Relaxed surfaces of NaIr2Si2 (I4/mmm)

Miller indices refer to the conventional cell with roughly a = 4.1 Å, c = 9.9 Å. A slab's termination, or an adsorbate's site, needn't be the most stable one. Unless it was free, the lattice is the bulk crystal's, which may come from another functional.

A (100) slab (8 Ir, 4 Na and 8 Si atoms), relaxed in r2SCAN:
20
Lattice="4.0742 0 0 0 9.7979 0 0 0 20.9313" pbc="T T F"
Na 0 0 7.009
Si 0 3.641 7.326
Si 0 6.157 7.326
Ir 2.037 2.553 7.531
Ir 2.037 7.245 7.531
Si 2.037 1.233 9.441
Na 2.037 4.899 9.398
Si 2.037 8.565 9.441
Ir 0 2.448 9.456
Ir 0 7.35 9.456
Na 0 0 11.533
Ir 2.037 2.451 11.475
Si 0 3.666 11.49
Si 0 6.132 11.49
Ir 2.037 7.347 11.475
Ir 0 2.346 13.4
Ir 0 7.452 13.4
Si 2.037 1.258 13.606
Si 2.037 8.54 13.606
Na 2.037 4.899 13.923

A (100) slab with CO added as an adsorbate (1 C, 16 Ir, 8 Na, 1 O and 16 Si atoms), relaxed in r2SCAN with the first 20 atoms held:
42
Lattice="8.1484 0 0 0 9.7979 0 0 0 20.9313" pbc="T T F"
Na 0 0 5.759
Na 4.074 0 5.759
Si 0 3.641 6.076
Si 4.074 3.641 6.076
Si 0 6.157 6.076
Si 4.074 6.157 6.076
Ir 2.037 2.553 6.281
Ir 6.111 2.553 6.281
Ir 2.037 7.245 6.281
Ir 6.111 7.245 6.281
Na 2.037 4.899 8.148
Na 6.111 4.899 8.148
Si 2.037 1.233 8.191
Si 6.111 1.233 8.191
Ir 0 2.448 8.206
Ir 4.074 2.448 8.206
Ir 0 7.35 8.206
Ir 4.074 7.35 8.206
Si 2.037 8.565 8.191
Si 6.111 8.565 8.191
Ir 2.001 2.469 10.234
Ir 6.147 2.47 10.233
Si 0 3.693 10.225
Si 4.074 3.67 10.235
Si 0 6.143 10.24
Si 4.074 6.132 10.24
Ir 2.038 7.353 10.228
Ir 6.11 7.352 10.228
Na 4.074 0 10.258
Na 0 9.779 10.264
Ir 4.075 2.329 12.112
Ir 4.074 7.459 12.147
Ir 0 7.451 12.154
Si 2.069 1.258 12.323
Si 6.08 1.258 12.321
Ir 0.001 2.363 12.293
Si 2.037 8.531 12.377
Si 6.112 8.531 12.376
Na 2.061 4.896 12.65
Na 6.089 4.897 12.649
C 8.14 2.598 14.121
O 8.134 2.834 15.254

A (100) slab (16 Ir, 8 Na and 16 Si atoms), relaxed in HSE06+D4 with the first 20 atoms held:
40
Lattice="8.1484 0 0 0 9.7979 0 0 0 20.9313" pbc="T T F"
Na 0 0 5.759
Na 4.074 0 5.759
Si 0 3.641 6.076
Si 4.074 3.641 6.076
Si 0 6.157 6.076
Si 4.074 6.157 6.076
Ir 2.037 2.553 6.281
Ir 6.111 2.553 6.281
Ir 2.037 7.245 6.281
Ir 6.111 7.245 6.281
Na 2.037 4.899 8.148
Na 6.111 4.899 8.148
Si 2.037 1.233 8.191
Si 6.111 1.233 8.191
Ir 0 2.448 8.206
Ir 4.074 2.448 8.206
Ir 0 7.35 8.206
Ir 4.074 7.35 8.206
Si 2.037 8.565 8.191
Si 6.111 8.565 8.191
Na 0 0 10.234
Na 4.074 0 10.234
Ir 2.037 2.465 10.185
Ir 6.111 2.465 10.185
Si 0 3.675 10.208
Si 4.074 3.675 10.208
Si 0 6.122 10.208
Si 4.074 6.122 10.208
Ir 2.037 7.333 10.185
Ir 6.111 7.333 10.185
Ir 0 2.339 12.086
Ir 4.074 2.339 12.086
Ir 0 7.459 12.086
Ir 4.074 7.459 12.086
Si 2.037 1.237 12.263
Si 6.111 1.237 12.263
Si 2.037 8.561 12.263
Si 6.111 8.561 12.263
Na 2.037 4.899 12.615
Na 6.111 4.899 12.615

A (100) slab with CO added as an adsorbate (1 C, 16 Ir, 8 Na, 1 O and 16 Si atoms), relaxed in HSE06+D4 with the first 20 atoms held:
42
Lattice="8.1484 0 0 0 9.7979 0 0 0 20.9313" pbc="T T F"
Na 0 0 5.759
Na 4.074 0 5.759
Si 0 3.641 6.076
Si 4.074 3.641 6.076
Si 0 6.157 6.076
Si 4.074 6.157 6.076
Ir 2.037 2.553 6.281
Ir 6.111 2.553 6.281
Ir 2.037 7.245 6.281
Ir 6.111 7.245 6.281
Na 2.037 4.899 8.148
Na 6.111 4.899 8.148
Si 2.037 1.233 8.191
Si 6.111 1.233 8.191
Ir 0 2.448 8.206
Ir 4.074 2.448 8.206
Ir 0 7.35 8.206
Ir 4.074 7.35 8.206
Si 2.037 8.565 8.191
Si 6.111 8.565 8.191
Na 4.074 0.001 10.215
Ir 2.003 2.493 10.193
Ir 6.145 2.493 10.193
Si 0 3.692 10.193
Si 4.074 3.678 10.207
Si 0 6.134 10.214
Si 4.074 6.129 10.21
Ir 2.037 7.34 10.195
Ir 6.111 7.34 10.194
Na 0 9.779 10.225
Ir 4.074 2.323 12.047
Ir 0 7.456 12.097
Ir 4.074 7.47 12.089
Ir 0 2.314 12.217
Si 2.083 1.253 12.252
Si 6.065 1.253 12.252
Si 2.034 8.555 12.289
Si 6.114 8.555 12.289
Na 2.063 4.871 12.598
Na 6.085 4.87 12.598
C 0 2.385 14.056
O -0.001 2.515 15.197
